Relaxed structures from a DFT study of the Ga vacancy at the As core of the 30° Shockley partial in GaAs (F-43m)

They can include metastable forms and reference structures, such as a clean host or a free molecule. Learned potentials proposed many of the starting structures, and made any amorphous part.

The defect in the dipole's cell (As288Ga287, charge +1), relaxed in r2SCAN:
575
Lattice="21.4436 -19.6645 0.9696 20.3312 19.6645 -0.8532 0 0 16.0337" pbc="T T T"
As 12.494 9.414 -0.356
Ga 28.72 10.215 -0.293
As 17.181 6.132 -0.182
As 24.144 6.117 -0.153
Ga 19.504 6.937 -0.152
Ga 26.453 6.928 -0.207
As 19.485 9.394 -0.165
As 26.422 9.38 -0.214
Ga 14.827 10.218 -0.232
Ga 21.803 10.203 -0.161
As 14.861 12.682 -0.204
Ga 24.129 13.47 -0.152
As 21.9 2.849 -0.07
Ga 17.235 3.678 -0.114
Ga 24.208 3.665 -0.096
As 21.814 12.661 -0.123
Ga 17.194 13.489 -0.132
As 24.166 15.928 -0.07
Ga 22.008 0.396 0.047
As 17.27 15.947 -0.041
Ga 19.605 16.776 -0.013
Ga 15.126 0.421 0.076
Ga 26.858 -2.858 0.241
As 12.841 -0.443 0.156
Ga 12.948 -2.907 0.269
As 29.297 -6.929 0.407
As 10.721 -3.881 0.435
As 31.647 -3.579 0.399
Ga 10.713 -6.296 0.454
Ga 31.626 -6.063 0.499
As 8.382 -7.017 0.583
Ga 6.159 -2.972 0.665
As 6.495 -0.539 0.812
Ga 34.006 -2.806 0.862
As 41.267 -0.427 1.124
Ga 4.159 0.435 1.126
Ga 38.971 0.415 1.173
As 34.178 -0.365 1.291
As 4.308 2.882 1.255
As 9.191 -0.601 1.442
Ga 6.697 3.602 1.431
As 6.67 6.1 1.41
Ga 34.498 3.746 1.51
As 34.533 6.189 1.539
Ga 8.987 6.94 1.575
Ga 11.33 10.263 1.622
As 11.35 2.869 1.716
As 32.198 2.99 1.678
As 13.67 6.135 1.728
Ga 29.908 6.99 1.671
As 29.889 9.43 1.688
Ga 13.698 3.672 1.807
As 27.619 6.13 1.789
Ga 16 6.943 1.807
As 15.996 9.404 1.786
As 22.954 9.382 1.84
Ga 18.322 10.211 1.837
Ga 25.264 10.188 1.801
As 25.257 12.637 1.836
As 18.412 2.858 1.912
As 25.376 2.854 1.911
Ga 20.729 3.666 1.922
Ga 27.677 3.674 1.851
As 20.668 6.12 1.861
Ga 22.982 6.928 1.852
As 18.345 12.671 1.874
Ga 20.667 13.486 1.892
As 23.207 -0.42 2.049
As 30.046 -0.406 1.955
Ga 25.511 0.4 2.011
Ga 11.513 0.45 2.035
As 20.732 15.943 1.98
Ga 23.054 16.775 1.972
As 16.232 -0.413 2.107
Ga 18.541 0.408 2.066
As 18.755 -16.786 2.22
Ga 21.073 -15.964 2.196
As 21.035 -3.685 2.19
Ga 16.382 -2.867 2.207
Ga 23.349 -2.873 2.195
As 21.125 -13.506 2.267
Ga 16.506 -12.669 2.319
Ga 23.449 -12.696 2.288
As 16.505 -10.218 2.336
As 23.46 -10.234 2.304
Ga 18.815 -9.407 2.297
Ga 25.784 -9.417 2.347
As 18.786 -6.952 2.273
As 25.771 -6.956 2.314
Ga 14.142 -6.15 2.34
Ga 21.1 -6.14 2.262
As 14.086 -3.693 2.287
As 28.052 -3.674 2.288
Ga 9.447 -2.951 2.317
Ga 30.375 -2.82 2.326
Ga 28.095 -6.132 2.384
Ga 32.177 0.65 2.382
As 30.454 -10.245 2.491
Ga 11.872 -9.437 2.459
As 11.848 -6.991 2.477
As 32.797 -6.923 2.539
Ga 7.223 -6.214 2.607
As 7.198 -3.78 2.692
Ga 35.139 -6.144 2.757
As 35.201 -3.684 2.846
Ga 37.559 -2.887 2.938
As 2.917 -0.434 3.033
Ga 0.622 0.42 3.042
As 37.812 -0.433 3.156
Ga 35.525 0.368 3.255
As 7.817 2.624 3.401
As 35.631 2.857 3.466
Ga 10.044 3.627 3.649
As 10.167 6.113 3.612
Ga 33.382 6.989 3.561
Ga 31.088 3.841 3.691
As 31.053 6.256 3.678
Ga 12.486 6.95 3.709
As 12.498 9.426 3.655
Ga 28.734 10.217 3.713
As 14.893 2.862 3.847
As 28.842 2.859 3.842
As 17.175 6.126 3.827
Ga 26.461 6.94 3.799
As 19.484 9.393 3.843
As 26.429 9.392 3.794
Ga 14.827 10.23 3.778
Ga 21.802 10.207 3.848
As 14.853 12.695 3.807
As 21.905 2.852 3.934
Ga 17.226 3.668 3.896
Ga 24.211 3.666 3.91
As 24.152 6.121 3.853
Ga 19.499 6.935 3.858
As 21.819 12.667 3.885
Ga 17.185 13.494 3.88
Ga 24.132 13.49 3.856
As 24.197 15.948 3.944
Ga 22.042 0.4 4.042
Ga 28.913 0.378 3.981
As 17.248 15.952 3.977
Ga 19.578 16.779 3.995
As 12.6 -0.42 4.129
As 19.742 -0.417 4.058
As 26.624 -0.421 4.058
Ga 14.964 0.414 4.051
As 22.221 -16.784 4.193
Ga 17.595 -15.964 4.239
Ga 24.562 -15.979 4.234
As 17.56 -3.687 4.207
As 24.528 -3.69 4.222
Ga 19.864 -2.87 4.181
As 17.651 -13.505 4.306
As 24.61 -13.512 4.292
Ga 19.964 -12.687 4.276
As 19.973 -10.228 4.298
Ga 15.349 -9.409 4.348
Ga 22.291 -9.414 4.3
As 15.319 -6.959 4.328
As 22.268 -6.956 4.276
Ga 17.624 -6.141 4.276
Ga 24.589 -6.146 4.302
Ga 12.883 -2.866 4.264
Ga 26.848 -2.866 4.257
Ga 26.943 -12.693 4.352
As 13.049 -10.239 4.429
As 26.959 -10.223 4.364
As 29.301 -6.923 4.415
As 10.574 -3.62 4.422
As 31.664 -3.576 4.404
Ga 29.289 -9.399 4.469
Ga 10.646 -6.109 4.453
Ga 31.632 -6.06 4.506
As 8.376 -7.001 4.592
As 6.494 -0.309 4.65
Ga 6.143 -2.754 4.735
Ga 34.047 -2.842 4.856
Ga 32.262 0.645 4.866
Ga 4.198 0.387 5.024
As 41.193 -0.421 5.133
Ga 38.9 0.416 5.208
Ga 6.661 3.706 5.245
As 34.39 -0.428 5.285
As 4.293 2.873 5.252
As 6.652 6.167 5.404
Ga 34.519 3.749 5.487
As 34.542 6.19 5.543
As 32.235 2.972 5.64
Ga 8.986 6.955 5.573
Ga 11.33 10.269 5.633
As 11.363 2.812 5.708
As 13.67 6.125 5.739
Ga 29.906 6.996 5.709
As 29.89 9.434 5.706
Ga 13.691 3.659 5.824
Ga 27.669 3.677 5.83
As 27.616 6.134 5.797
Ga 15.998 6.939 5.817
As 15.994 9.401 5.791
As 22.956 9.385 5.847
Ga 18.32 10.208 5.844
Ga 25.267 10.193 5.809
As 25.256 12.645 5.845
As 30.243 -0.35 5.95
As 18.419 2.858 5.914
As 25.37 2.854 5.92
Ga 20.734 3.667 5.927
As 20.672 6.122 5.867
Ga 22.986 6.93 5.856
As 18.343 12.667 5.879
Ga 20.662 13.487 5.895
As 16.247 -0.415 6.027
Ga 18.551 0.406 6.026
Ga 25.475 0.399 6.048
As 20.72 15.944 5.981
Ga 23.033 16.785 5.951
As 23.181 -0.423 6.073
As 18.735 -16.785 6.232
Ga 21.054 -15.958 6.201
As 14.085 -3.698 6.247
As 21.031 -3.686 6.201
Ga 16.381 -2.867 6.191
Ga 23.344 -2.875 6.205
Ga 11.569 0.402 6.244
As 21.117 -13.5 6.274
Ga 16.512 -12.667 6.322
Ga 23.442 -12.683 6.287
As 16.508 -10.216 6.345
As 23.459 -10.222 6.31
Ga 18.817 -9.406 6.306
As 18.786 -6.952 6.284
As 25.779 -6.944 6.322
Ga 14.146 -6.153 6.327
Ga 21.099 -6.141 6.272
As 28.076 -3.653 6.294
Ga 30.406 -2.783 6.326
Ga 11.873 -9.436 6.426
Ga 25.785 -9.408 6.356
As 11.849 -6.99 6.402
Ga 28.107 -6.117 6.392
As 30.454 -10.233 6.503
As 32.794 -6.918 6.552
Ga 7.219 -6.195 6.61
Ga 9.505 -2.981 6.579
As 7.209 -3.751 6.68
Ga 35.134 -6.141 6.779
As 35.185 -3.68 6.882
Ga 7.271 0.42 6.86
Ga 37.536 -2.873 6.959
As 2.87 -0.414 6.951
Ga 0.597 0.426 7.016
As 9.468 -0.594 7.225
As 37.728 -0.413 7.209
Ga 35.429 0.444 7.343
As 7.746 2.842 7.314
As 35.611 2.903 7.487
Ga 10.122 3.599 7.635
As 10.149 6.088 7.613
Ga 33.378 6.989 7.563
Ga 31.092 3.718 7.679
As 31.075 6.171 7.675
Ga 12.477 6.939 7.713
As 12.492 9.415 7.662
Ga 28.721 10.221 7.717
As 14.935 2.859 7.85
As 28.815 2.881 7.841
As 17.188 6.136 7.834
Ga 26.454 6.93 7.809
As 26.424 9.383 7.801
Ga 14.825 10.219 7.785
As 14.857 12.682 7.814
Ga 28.998 0.436 7.917
As 21.902 2.85 7.944
Ga 17.246 3.683 7.9
Ga 24.209 3.665 7.919
As 24.145 6.119 7.862
Ga 19.508 6.941 7.865
As 19.485 9.396 7.852
Ga 21.801 10.205 7.856
As 21.806 12.662 7.892
Ga 17.188 13.49 7.884
Ga 24.114 13.479 7.861
As 24.141 15.933 7.939
As 26.692 -0.408 8.037
As 17.256 15.948 7.976
Ga 19.585 16.78 8
As 12.942 -0.45 8.116
As 19.699 -0.415 8.068
Ga 15.187 0.418 8.054
Ga 22.006 0.396 8.057
As 22.208 -16.778 8.192
Ga 24.543 -15.954 8.196
As 17.544 -3.682 8.209
As 24.536 -3.681 8.229
Ga 19.851 -2.867 8.188
Ga 17.59 -15.957 8.254
As 17.648 -13.499 8.317
As 24.597 -13.495 8.295
Ga 19.961 -12.682 8.285
As 19.974 -10.224 8.308
Ga 22.292 -9.41 8.31
As 15.307 -6.958 8.332
As 22.271 -6.952 8.285
Ga 17.614 -6.138 8.282
Ga 24.592 -6.139 8.31
Ga 12.971 -2.909 8.276
Ga 26.858 -2.858 8.259
Ga 26.928 -12.681 8.361
As 13.031 -10.225 8.429
As 26.955 -10.215 8.377
Ga 15.34 -9.412 8.354
As 29.298 -6.921 8.427
As 10.744 -3.893 8.438
As 31.65 -3.575 8.418
Ga 29.287 -9.397 8.481
Ga 10.723 -6.302 8.459
Ga 31.628 -6.059 8.519
As 8.387 -7.007 8.585
Ga 6.103 -2.89 8.712
Ga 34.011 -2.803 8.883
As 6.141 -0.419 8.854
Ga 3.909 0.44 9.015
As 41.227 -0.421 9.136
Ga 38.945 0.415 9.194
As 4.227 2.886 9.247
As 34.191 -0.363 9.315
Ga 6.591 3.688 9.299
As 6.639 6.15 9.41
Ga 34.5 3.747 9.528
As 34.533 6.19 9.555
Ga 8.983 6.936 9.582
Ga 11.328 10.262 9.64
As 9.574 -0.622 9.75
As 11.419 2.818 9.698
As 32.2 2.989 9.697
As 13.683 6.136 9.74
Ga 29.91 6.984 9.683
As 29.893 9.423 9.693
Ga 13.732 3.678 9.815
As 27.619 6.127 9.804
Ga 16.008 6.948 9.823
As 15.998 9.406 9.802
Ga 25.268 10.194 9.815
As 25.263 12.646 9.842
As 18.422 2.858 9.927
As 25.374 2.853 9.928
Ga 20.734 3.669 9.937
Ga 27.676 3.671 9.868
As 20.672 6.123 9.877
Ga 22.985 6.932 9.868
As 22.958 9.386 9.855
Ga 18.322 10.213 9.853
As 18.341 12.672 9.891
Ga 20.66 13.486 9.907
As 30.051 -0.404 9.974
Ga 25.505 0.399 10.029
As 20.715 15.943 9.996
Ga 23.029 16.772 9.971
As 16.266 -0.414 10.11
As 23.198 -0.42 10.066
Ga 11.753 0.402 10.055
Ga 18.561 0.408 10.078
As 18.739 -16.785 10.237
Ga 21.052 -15.955 10.205
As 21.03 -3.683 10.206
Ga 16.401 -2.868 10.218
Ga 23.345 -2.873 10.211
As 21.114 -13.499 10.285
Ga 16.507 -12.669 10.336
Ga 23.435 -12.682 10.298
As 23.454 -10.223 10.322
Ga 18.815 -9.405 10.314
As 18.783 -6.95 10.29
As 25.768 -6.949 10.334
Ga 21.097 -6.139 10.279
As 14.112 -3.707 10.29
As 28.052 -3.671 10.307
Ga 30.376 -2.818 10.345
As 16.504 -10.217 10.352
Ga 25.778 -9.407 10.368
Ga 14.156 -6.161 10.35
Ga 28.095 -6.128 10.404
Ga 9.55 -3.015 10.373
Ga 32.185 0.648 10.402
As 30.451 -10.248 10.51
Ga 11.88 -9.456 10.465
As 11.867 -7.018 10.473
As 32.797 -6.924 10.558
Ga 7.235 -6.21 10.608
As 7.25 -3.767 10.655
Ga 7.501 0.425 10.717
Ga 35.14 -6.144 10.777
As 35.203 -3.684 10.868
Ga 37.56 -2.885 10.962
As 2.827 -0.429 11.019
Ga 0.556 0.423 11.071
As 37.825 -0.433 11.196
Ga 35.535 0.369 11.288
As 7.799 2.829 11.297
As 35.631 2.859 11.488
Ga 10.169 3.59 11.63
As 10.162 6.079 11.617
Ga 33.383 6.987 11.58
Ga 31.088 3.841 11.709
As 31.052 6.257 11.694
Ga 12.487 6.937 11.719
As 12.495 9.414 11.67
Ga 28.738 10.2 11.719
As 17.182 6.129 11.843
Ga 26.459 6.937 11.814
As 26.429 9.388 11.807
Ga 14.826 10.225 11.795
As 14.854 12.691 11.826
As 14.917 2.858 11.862
As 28.841 2.86 11.86
Ga 17.239 3.673 11.911
Ga 24.209 3.664 11.928
As 24.151 6.119 11.869
Ga 19.503 6.937 11.874
As 19.486 9.394 11.859
Ga 21.803 10.206 11.864
As 21.818 12.664 11.897
Ga 17.187 13.493 11.9
Ga 24.133 13.476 11.865
As 24.187 15.936 11.938
Ga 28.913 0.379 11.997
As 21.904 2.851 11.953
As 17.255 15.952 12
Ga 19.588 16.78 12.02
As 19.735 -0.416 12.088
As 26.622 -0.42 12.075
Ga 15.053 0.412 12.084
Ga 22.036 0.399 12.065
As 22.195 -16.781 12.206
Ga 24.526 -15.952 12.222
As 17.561 -3.685 12.229
As 24.525 -3.689 12.241
Ga 19.865 -2.868 12.202
As 12.744 -0.444 12.159
Ga 17.594 -15.963 12.261
As 17.649 -13.503 12.328
As 24.593 -13.495 12.308
Ga 19.963 -12.686 12.299
As 19.97 -10.227 12.32
Ga 22.289 -9.414 12.324
As 15.32 -6.96 12.35
As 22.265 -6.956 12.296
Ga 17.624 -6.139 12.296
Ga 24.586 -6.146 12.324
Ga 12.943 -2.893 12.283
Ga 26.845 -2.865 12.275
Ga 26.926 -12.684 12.373
As 13.049 -10.241 12.449
As 26.955 -10.22 12.385
Ga 15.349 -9.41 12.368
As 29.301 -6.925 12.433
As 10.656 -3.715 12.432
As 31.665 -3.577 12.422
Ga 29.288 -9.4 12.487
Ga 10.682 -6.181 12.461
Ga 31.632 -6.061 12.524
As 8.391 -7.023 12.586
Ga 6.172 -2.916 12.703
As 6.388 -0.448 12.743
Ga 34.048 -2.842 12.876
Ga 32.263 0.646 12.887
Ga 4.098 0.419 12.964
As 41.229 -0.424 13.203
As 4.266 2.873 13.239
As 34.391 -0.429 13.309
Ga 38.923 0.414 13.258
Ga 6.617 3.674 13.314
As 6.654 6.138 13.405
Ga 34.519 3.752 13.508
As 34.54 6.193 13.566
Ga 8.991 6.936 13.586
Ga 11.328 10.262 13.647
As 11.381 2.795 13.729
As 32.234 2.973 13.66
Ga 29.904 6.997 13.726
As 29.888 9.433 13.723
Ga 13.708 3.658 13.829
Ga 27.668 3.678 13.847
As 13.672 6.123 13.754
As 27.614 6.133 13.814
Ga 16.001 6.94 13.831
As 15.997 9.401 13.808
Ga 25.264 10.182 13.824
As 18.416 2.857 13.937
As 25.369 2.853 13.938
Ga 20.732 3.665 13.947
As 20.67 6.119 13.885
Ga 22.983 6.926 13.873
As 22.954 9.379 13.863
Ga 18.324 10.211 13.86
As 25.255 12.63 13.857
As 18.353 12.671 13.897
Ga 20.676 13.49 13.913
As 30.242 -0.35 13.966
As 20.75 15.952 13.999
Ga 23.078 16.779 13.973
As 16.244 -0.415 14.095
As 23.179 -0.423 14.094
Ga 18.55 0.406 14.07
Ga 25.473 0.399 14.066
Ga 21.061 -15.964 14.229
As 21.029 -3.685 14.223
Ga 16.39 -2.868 14.222
Ga 23.343 -2.874 14.225
Ga 11.637 0.381 14.202
As 18.74 -16.785 14.256
As 21.119 -13.505 14.3
Ga 16.511 -12.666 14.344
Ga 23.443 -12.689 14.32
As 23.46 -10.228 14.334
Ga 18.815 -9.405 14.327
As 18.783 -6.95 14.306
As 25.779 -6.95 14.343
Ga 21.097 -6.141 14.293
As 14.098 -3.702 14.29
As 28.074 -3.655 14.31
Ga 30.403 -2.783 14.341
As 16.505 -10.215 14.367
Ga 25.787 -9.415 14.382
As 11.856 -7.004 14.44
Ga 14.15 -6.157 14.355
Ga 28.105 -6.118 14.409
As 30.453 -10.25 14.514
Ga 11.874 -9.446 14.454
Ga 9.538 -3.081 14.524
As 32.794 -6.925 14.567
Ga 7.234 -6.261 14.614
As 7.242 -3.833 14.669
Ga 35.134 -6.144 14.796
Ga 7.394 0.431 14.799
As 35.187 -3.683 14.901
Ga 37.54 -2.876 14.98
As 9.53 -0.679 14.991
As 3.055 -0.431 15.035
Ga 0.706 0.41 15.082
As 37.731 -0.417 15.239
As 7.759 2.832 15.34
Ga 35.431 0.445 15.365
As 35.614 2.903 15.506
Ga 10.133 3.604 15.649
As 10.149 6.09 15.629
Ga 33.374 6.993 15.587
Ga 31.089 3.723 15.696
As 31.072 6.176 15.695
Ga 12.477 6.938 15.728
Ga 28.997 0.437 15.932
As 14.912 2.86 15.877
As 28.814 2.882 15.858
As 19.701 -0.416 16.1
As 26.694 -0.409 16.052
As 22.239 -16.789 16.216
Ga 24.575 -15.981 16.244
As 17.545 -3.682 16.24
As 24.537 -3.683 16.246
Ga 19.852 -2.869 16.212
Ga 17.595 -15.959 16.276
As 17.649 -13.5 16.337
As 24.615 -13.518 16.319
Ga 19.963 -12.685 16.308
As 19.975 -10.227 16.327
Ga 22.293 -9.414 16.331
As 22.273 -6.955 16.302
Ga 17.612 -6.138 16.306
Ga 24.593 -6.141 16.327
Ga 26.953 -12.721 16.397
As 26.963 -10.244 16.397
Ga 15.337 -9.409 16.378
As 15.304 -6.955 16.362
As 13.028 -10.221 16.46
Ga 29.288 -9.406 16.494
